Relaxed structures: R-3m NaRhO2(0001) on I-42d CuInS2(101)

8 cells of NaRhO2(0001) on 2 of CuInS2(101), with [1-100] along [010]; the film is strained by +2.0% and −0.4% in the plane and −0.7% along its normal. The learned potential PET-MAD placed the film on the substrate, for up to three pairs of terminations. DFT then relaxed up to 6 Å on each side of the interface, with the rest of the substrate held and the rest of the film rigid, and the same atoms of each slab alone.

The interface (20 Cu, 20 In, 32 Na, 64 O, 32 Rh and 40 S atoms), relaxed in r2SCAN+rVV10:
208
Lattice="5.4971 0 0 0 12.3887 0 0 0 60.48" pbc="T T F"
S 1.465 2.058 7.658
S 4.213 8.253 7.658
Cu 5.491 0.662 8.295
Cu 2.743 6.857 8.295
Cu 0.31 3.42 8.946
Cu 3.058 9.614 8.946
S 1.242 5.568 9.125
S 3.99 11.762 9.125
In 2.645 1.441 9.706
In 5.393 7.635 9.706
S 4.224 3.237 10.489
S 1.476 9.432 10.489
In 2.75 5.154 11.074
In 0.001 11.348 11.074
S 1.394 0.859 11.813
S 4.143 7.053 11.813
Cu 0.013 2.629 12.296
Cu 2.761 8.823 12.296
S 1.215 4.486 12.908
S 3.963 10.68 12.908
Cu 2.748 0.145 13.523
Cu 0 6.339 13.523
S 4.123 1.927 13.996
S 1.374 8.122 13.996
In 2.748 3.852 14.755
In 0 10.046 14.755
S 4.282 5.705 15.371
S 1.534 11.899 15.371
In 0 1.364 15.986
In 2.748 7.559 15.986
S 1.374 3.289 16.745
S 4.123 9.483 16.745
Cu 0 5.071 17.218
Cu 2.748 11.266 17.218
S 3.963 0.73 17.834
S 1.215 6.925 17.834
Cu 2.748 2.584 18.45
Cu 0 8.778 18.45
S 4.123 4.367 18.922
S 1.374 10.561 18.922
In 0 0.097 19.681
In 2.748 6.291 19.681
S 1.534 1.95 20.297
S 4.282 8.144 20.297
In 0 3.803 20.913
In 2.748 9.998 20.913
S 1.374 5.728 21.672
S 4.123 11.922 21.672
Cu 2.748 1.316 22.144
Cu 0 7.51 22.144
S 3.963 3.17 22.76
S 1.215 9.364 22.76
Cu 2.748 5.023 23.376
Cu 0 11.217 23.376
S 1.374 0.611 23.849
S 4.123 6.806 23.849
In 0 2.536 24.608
In 2.748 8.73 24.608
S 1.534 4.389 25.223
S 4.282 10.584 25.223
In 2.748 0.048 25.839
In 0 6.243 25.839
S 4.106 1.976 26.588
S 1.387 8.152 26.606
Cu 2.764 3.794 27.119
Cu 0.009 9.944 27.077
S 1.189 11.838 27.647
S 3.985 5.644 27.723
Cu 5.381 1.202 28.411
Cu 2.743 7.522 28.387
S 1.18 3.114 28.67
S 4.19 9.226 28.765
In 2.664 11.005 29.488
In 0.136 5.248 29.596
In 3.319 2.653 29.722
S 4.205 0.479 30.265
S 1.622 6.995 30.311
In 5.207 8.635 31.178
S 4.231 4.211 31.338
S 1.256 10.685 31.405
Na 2.725 6.029 32.956
Na 2.82 12.175 33.037
Na 2.673 9.1 33.092
Na 2.654 2.911 33.163
O 3.6 1.354 34.539
O 3.605 7.548 34.537
O 3.616 10.642 34.546
O 0.886 2.905 34.588
O 3.591 4.462 34.556
O 0.895 6.002 34.563
O 0.882 9.087 34.582
O 0.898 12.202 34.594
Rh 1.795 1.354 35.545
Rh 4.553 2.908 35.51
Rh 1.793 4.459 35.541
Rh 4.558 6.003 35.499
Rh 1.794 7.546 35.528
Rh 4.559 9.094 35.508
Rh 1.797 10.646 35.527
Rh 4.563 12.193 35.508
O 5.464 1.358 36.53
O 2.744 2.908 36.538
O 5.46 4.457 36.527
O 2.748 6.007 36.533
O 5.472 7.545 36.527
O 2.743 9.096 36.529
O 5.471 10.645 36.526
O 2.747 12.188 36.533
Na 3.653 1.355 38.036
Na 0.902 2.906 38.035
Na 3.653 4.455 38.036
Na 0.904 6.001 38.035
Na 3.655 7.55 38.034
Na 0.907 9.097 38.033
Na 3.654 10.644 38.035
Na 0.904 12.194 38.035
O 1.827 1.355 39.539
O 4.576 2.904 39.539
O 1.827 4.452 39.539
O 4.576 6.001 39.539
O 1.827 7.55 39.539
O 4.576 9.098 39.539
O 1.827 10.647 39.539
O 4.576 12.195 39.539
Rh 0.006 1.356 40.553
Rh 2.755 2.904 40.553
Rh 0.006 4.453 40.553
Rh 2.755 6.001 40.553
Rh 0.006 7.55 40.553
Rh 2.755 9.098 40.553
Rh 0.006 10.647 40.553
Rh 2.755 12.196 40.553
O 3.682 1.356 41.567
O 0.934 2.904 41.567
O 3.682 4.453 41.567
O 0.934 6.001 41.567
O 3.682 7.55 41.567
O 0.934 9.099 41.567
O 3.682 10.647 41.567
O 0.934 12.196 41.567
Na 1.839 1.356 43.062
Na 4.587 2.904 43.062
Na 1.839 4.453 43.062
Na 4.587 6.001 43.062
Na 1.839 7.55 43.062
Na 4.587 9.098 43.062
Na 1.839 10.647 43.062
Na 4.587 12.196 43.062
O 5.492 1.355 44.557
O 2.744 2.904 44.557
O 5.492 4.452 44.557
O 2.744 6.001 44.557
O 5.492 7.55 44.557
O 2.744 9.098 44.557
O 5.492 10.647 44.557
O 2.744 12.195 44.557
Rh 3.671 1.356 45.57
Rh 0.922 2.904 45.57
Rh 3.671 4.453 45.57
Rh 0.922 6.001 45.57
Rh 3.671 7.55 45.57
Rh 0.922 9.098 45.57
Rh 3.671 10.647 45.57
Rh 0.922 12.196 45.57
O 1.85 1.356 46.584
O 4.599 2.904 46.584
O 1.85 4.453 46.584
O 4.599 6.001 46.584
O 1.85 7.55 46.584
O 4.599 9.099 46.584
O 1.85 10.647 46.584
O 4.599 12.196 46.584
Na 0.023 1.355 48.067
Na 2.772 2.903 48.064
Na 0.023 4.453 48.067
Na 2.772 6 48.064
Na 0.023 7.55 48.067
Na 2.772 9.097 48.064
Na 0.023 10.647 48.067
Na 2.772 12.194 48.064
O 3.67 1.356 49.537
O 0.957 2.905 49.549
O 3.67 4.454 49.537
O 0.957 6.002 49.549
O 3.67 7.551 49.537
O 0.957 9.099 49.549
O 3.67 10.648 49.537
O 0.957 12.196 49.549
Rh 4.628 2.905 50.539
Rh 4.628 6.003 50.539
Rh 4.628 9.1 50.539
Rh 4.628 12.197 50.539
Rh 1.859 1.357 50.592
Rh 1.859 4.454 50.592
Rh 1.859 7.551 50.592
Rh 1.859 10.648 50.592
O 0.037 1.356 51.55
O 2.818 2.904 51.604
O 0.037 4.453 51.55
O 2.818 6.001 51.604
O 0.037 7.55 51.55
O 2.818 9.098 51.604
O 0.037 10.647 51.55
O 2.818 12.195 51.604
Na 3.766 1.354 52.871
Na 3.766 4.452 52.871
Na 3.766 7.549 52.871
Na 3.766 10.646 52.871

The strained slab of R-3m NaRhO2(0001) alone (32 Na, 64 O and 32 Rh atoms), relaxed in r2SCAN+rVV10:
128
Lattice="5.4971 0 0 0 12.3887 0 0 0 33.6" pbc="T T F"
Na 2.674 2.904 6.987
Na 2.674 6.001 6.987
Na 2.674 9.098 6.987
Na 2.674 12.195 6.987
O 3.607 1.355 8.242
O 3.607 4.452 8.242
O 3.607 7.549 8.242
O 3.607 10.647 8.242
O 0.878 2.904 8.277
O 0.878 6.001 8.277
O 0.878 9.098 8.277
O 0.878 12.195 8.277
Rh 4.558 2.904 9.244
Rh 4.558 6.001 9.244
Rh 4.558 9.098 9.244
Rh 4.558 12.195 9.244
Rh 1.789 1.355 9.276
Rh 1.789 4.452 9.276
Rh 1.789 7.549 9.276
Rh 1.789 10.647 9.276
O 5.466 1.355 10.267
O 2.741 2.904 10.279
O 5.466 4.452 10.267
O 2.741 6.001 10.279
O 5.466 7.549 10.267
O 2.741 9.098 10.279
O 5.466 10.647 10.267
O 2.741 12.195 10.278
Na 3.651 1.355 11.774
Na 0.904 2.904 11.776
Na 3.651 4.452 11.774
Na 0.904 6.001 11.776
Na 3.651 7.549 11.774
Na 0.904 9.098 11.776
Na 3.651 10.647 11.774
Na 0.904 12.195 11.776
O 1.826 1.355 13.278
O 4.574 2.904 13.278
O 1.826 4.453 13.278
O 4.574 6.001 13.278
O 1.826 7.55 13.278
O 4.574 9.098 13.278
O 1.826 10.647 13.278
O 4.574 12.195 13.278
Rh 0.005 1.356 14.291
Rh 2.753 2.904 14.291
Rh 0.005 4.453 14.291
Rh 2.753 6.001 14.291
Rh 0.005 7.55 14.291
Rh 2.753 9.099 14.291
Rh 0.005 10.647 14.291
Rh 2.753 12.196 14.291
O 3.681 1.356 15.305
O 0.933 2.904 15.305
O 3.681 4.453 15.305
O 0.933 6.002 15.305
O 3.681 7.55 15.305
O 0.933 9.099 15.305
O 3.681 10.647 15.305
O 0.933 12.196 15.305
Na 1.837 1.356 16.8
Na 4.586 2.904 16.8
Na 1.837 4.453 16.8
Na 4.586 6.002 16.8
Na 1.837 7.55 16.8
Na 4.586 9.099 16.8
Na 1.837 10.647 16.8
Na 4.586 12.196 16.8
O 5.491 1.355 18.295
O 2.742 2.904 18.295
O 5.491 4.453 18.295
O 2.742 6.001 18.295
O 5.491 7.55 18.295
O 2.742 9.098 18.295
O 5.491 10.647 18.295
O 2.742 12.195 18.295
Rh 3.669 1.356 19.308
Rh 0.921 2.904 19.308
Rh 3.669 4.453 19.308
Rh 0.921 6.001 19.308
Rh 3.669 7.55 19.308
Rh 0.921 9.099 19.308
Rh 3.669 10.647 19.308
Rh 0.921 12.196 19.308
O 1.849 1.356 20.322
O 4.597 2.904 20.322
O 1.849 4.453 20.322
O 4.597 6.002 20.322
O 1.849 7.55 20.322
O 4.597 9.099 20.322
O 1.849 10.647 20.322
O 4.597 12.196 20.322
Na 0.022 1.356 21.806
Na 2.771 2.903 21.802
Na 0.022 4.453 21.806
Na 2.771 6 21.802
Na 0.022 7.55 21.806
Na 2.771 9.098 21.802
Na 0.022 10.647 21.806
Na 2.771 12.195 21.802
O 3.668 1.357 23.275
O 0.956 2.905 23.288
O 3.668 4.454 23.275
O 0.956 6.002 23.288
O 3.668 7.551 23.275
O 0.956 9.099 23.288
O 3.668 10.648 23.275
O 0.956 12.196 23.288
Rh 1.857 1.357 24.33
Rh 4.627 2.906 24.277
Rh 1.857 4.454 24.33
Rh 4.627 6.003 24.277
Rh 1.857 7.551 24.33
Rh 4.627 9.1 24.277
Rh 1.857 10.649 24.33
Rh 4.627 12.197 24.277
O 0.036 1.356 25.288
O 2.816 2.904 25.342
O 0.036 4.453 25.288
O 2.816 6.001 25.342
O 0.036 7.55 25.288
O 2.816 9.098 25.342
O 0.036 10.648 25.288
O 2.816 12.195 25.342
Na 3.765 1.355 26.61
Na 3.765 4.452 26.61
Na 3.765 7.549 26.61
Na 3.765 10.646 26.61

The interface (20 Cu, 20 In, 32 Na, 64 O, 32 Rh and 40 S atoms), relaxed in r2SCAN+rVV10:
208
Lattice="5.4971 0 0 0 12.3887 0 0 0 60.48" pbc="T T F"
S 1.353 5.666 7.548
S 4.101 11.86 7.548
S 4.359 3.288 8.749
S 1.611 9.483 8.749
In 3.139 1.217 8.832
In 0.39 7.411 8.832
In 2.766 5.019 9.413
In 0.017 11.214 9.413
S 1.266 0.827 10.33
S 4.014 7.021 10.33
Cu 5.394 2.672 10.688
Cu 2.646 8.867 10.688
S 1.237 4.461 11.332
S 3.985 10.655 11.332
Cu 2.767 0.115 11.934
Cu 0.018 6.309 11.934
S 4.109 1.922 12.444
S 1.361 8.117 12.444
In 2.748 3.852 13.192
In 0 10.046 13.192
S 4.282 5.705 13.808
S 1.534 11.899 13.808
In 0 1.364 14.424
In 2.748 7.559 14.424
S 1.374 3.289 15.182
S 4.123 9.483 15.182
Cu 0 5.071 15.655
Cu 2.748 11.266 15.655
S 3.963 0.73 16.271
S 1.215 6.925 16.271
Cu 2.748 2.584 16.887
Cu 0 8.778 16.887
S 4.123 4.367 17.359
S 1.374 10.561 17.359
In 0 0.097 18.118
In 2.748 6.291 18.118
S 1.534 1.95 18.734
S 4.282 8.144 18.734
In 0 3.803 19.35
In 2.748 9.998 19.35
S 1.374 5.728 20.109
S 4.123 11.922 20.109
Cu 2.748 1.316 20.581
Cu 0 7.51 20.581
S 3.963 3.17 21.197
S 1.215 9.364 21.197
Cu 2.748 5.023 21.813
Cu 0 11.217 21.813
S 1.374 0.611 22.286
S 4.123 6.806 22.286
In 0 2.536 23.045
In 2.748 8.73 23.045
S 1.534 4.389 23.66
S 4.282 10.584 23.66
In 2.748 0.048 24.276
In 0 6.243 24.276
S 4.123 1.972 25.035
S 1.374 8.167 25.035
Cu 2.748 3.755 25.508
Cu 0 9.95 25.508
S 3.963 5.609 26.123
S 1.215 11.803 26.123
Cu 0.012 1.279 26.727
Cu 2.753 7.458 26.718
S 1.396 3.044 27.223
S 4.126 9.237 27.182
In 2.8 11.202 27.91
In 5.479 4.944 27.973
S 4.299 0.688 28.611
S 1.522 6.847 28.566
In 5.462 8.694 29.201
In 2.687 2.497 29.273
S 1.331 10.7 29.933
Cu 0.369 0.406 30.133
S 4.026 4.517 30.069
Cu 3.125 6.673 30.061
Cu 2.833 9.323 30.579
Cu 0.024 3.29 30.98
S 4.34 8.026 31.337
S 1.514 1.828 31.374
Na 2.933 0.375 33.294
Na 2.912 3.471 33.277
Na 2.912 6.585 33.316
Na 2.938 9.664 33.368
O 3.854 1.932 34.632
O 3.846 5.028 34.634
O 1.13 0.378 34.685
O 1.127 3.487 34.673
O 1.125 6.58 34.691
O 3.844 8.121 34.685
O 1.125 9.672 34.7
O 3.851 11.225 34.651
Rh 4.804 0.387 35.627
Rh 2.038 1.934 35.647
Rh 4.803 3.48 35.619
Rh 4.799 6.574 35.638
Rh 4.8 9.674 35.645
Rh 2.035 5.027 35.658
Rh 2.032 8.123 35.681
Rh 2.035 11.226 35.668
O 0.218 1.937 36.643
O 2.989 3.478 36.65
O 0.215 5.022 36.649
O 2.988 0.392 36.656
O 2.985 6.569 36.669
O 0.205 8.122 36.666
O 2.984 9.678 36.674
O 0.213 11.23 36.657
Na 1.15 0.388 38.157
Na 3.899 1.935 38.154
Na 1.151 3.48 38.155
Na 3.897 5.026 38.157
Na 1.146 6.574 38.161
Na 3.893 8.125 38.164
Na 1.146 9.677 38.163
Na 3.896 11.228 38.16
O 4.819 0.385 39.664
O 2.07 1.933 39.664
O 4.819 3.482 39.664
O 2.07 5.03 39.664
O 4.819 6.579 39.664
O 2.07 8.128 39.664
O 4.819 9.676 39.664
O 2.07 11.225 39.664
Rh 2.997 0.385 40.677
Rh 0.249 1.933 40.677
Rh 2.997 3.482 40.677
Rh 0.249 5.031 40.677
Rh 2.997 6.579 40.677
Rh 0.249 8.128 40.677
Rh 2.997 9.677 40.677
Rh 0.249 11.225 40.677
O 1.177 0.385 41.691
O 3.925 1.934 41.691
O 1.177 3.482 41.691
O 3.925 5.031 41.691
O 1.177 6.579 41.691
O 3.925 8.128 41.691
O 1.177 9.677 41.691
O 3.925 11.225 41.691
Na 4.83 0.385 43.186
Na 2.081 1.933 43.186
Na 4.83 3.482 43.186
Na 2.081 5.031 43.186
Na 4.83 6.579 43.186
Na 2.081 8.128 43.186
Na 4.83 9.677 43.186
Na 2.081 11.225 43.186
O 2.986 0.385 44.681
O 0.238 1.933 44.681
O 2.986 3.482 44.681
O 0.238 5.03 44.681
O 2.986 6.579 44.681
O 0.238 8.128 44.681
O 2.986 9.676 44.681
O 0.238 11.225 44.681
Rh 1.165 0.385 45.695
Rh 3.913 1.933 45.695
Rh 1.165 3.482 45.695
Rh 3.913 5.031 45.695
Rh 1.165 6.579 45.695
Rh 3.913 8.128 45.695
Rh 1.165 9.677 45.695
Rh 3.913 11.225 45.695
O 4.841 0.385 46.708
O 2.093 1.934 46.708
O 4.841 3.482 46.708
O 2.093 5.031 46.708
O 4.841 6.579 46.708
O 2.093 8.128 46.708
O 4.841 9.677 46.708
O 2.093 11.225 46.708
Na 3.015 0.384 48.189
Na 0.266 1.933 48.192
Na 3.015 3.481 48.189
Na 0.266 5.031 48.192
Na 3.015 6.578 48.189
Na 0.266 8.128 48.192
Na 3.015 9.675 48.189
Na 0.266 11.225 48.192
O 1.2 0.385 49.674
O 3.912 1.934 49.661
O 1.2 3.482 49.674
O 3.912 5.032 49.661
O 1.2 6.58 49.674
O 3.912 8.129 49.661
O 1.2 9.677 49.674
O 3.912 11.226 49.661
Rh 4.871 0.386 50.663
Rh 2.102 1.935 50.717
Rh 4.871 3.483 50.663
Rh 2.102 5.032 50.717
Rh 4.871 6.581 50.663
Rh 2.102 8.129 50.717
Rh 4.871 9.678 50.663
Rh 2.102 11.226 50.717
O 3.06 0.384 51.729
O 0.28 1.934 51.675
O 3.06 3.482 51.729
O 0.28 5.031 51.675
O 3.06 6.579 51.729
O 0.28 8.128 51.675
O 3.06 9.676 51.729
O 0.28 11.225 51.675
Na 4.009 1.932 52.996
Na 4.009 5.029 52.996
Na 4.009 8.127 52.996
Na 4.009 11.224 52.996
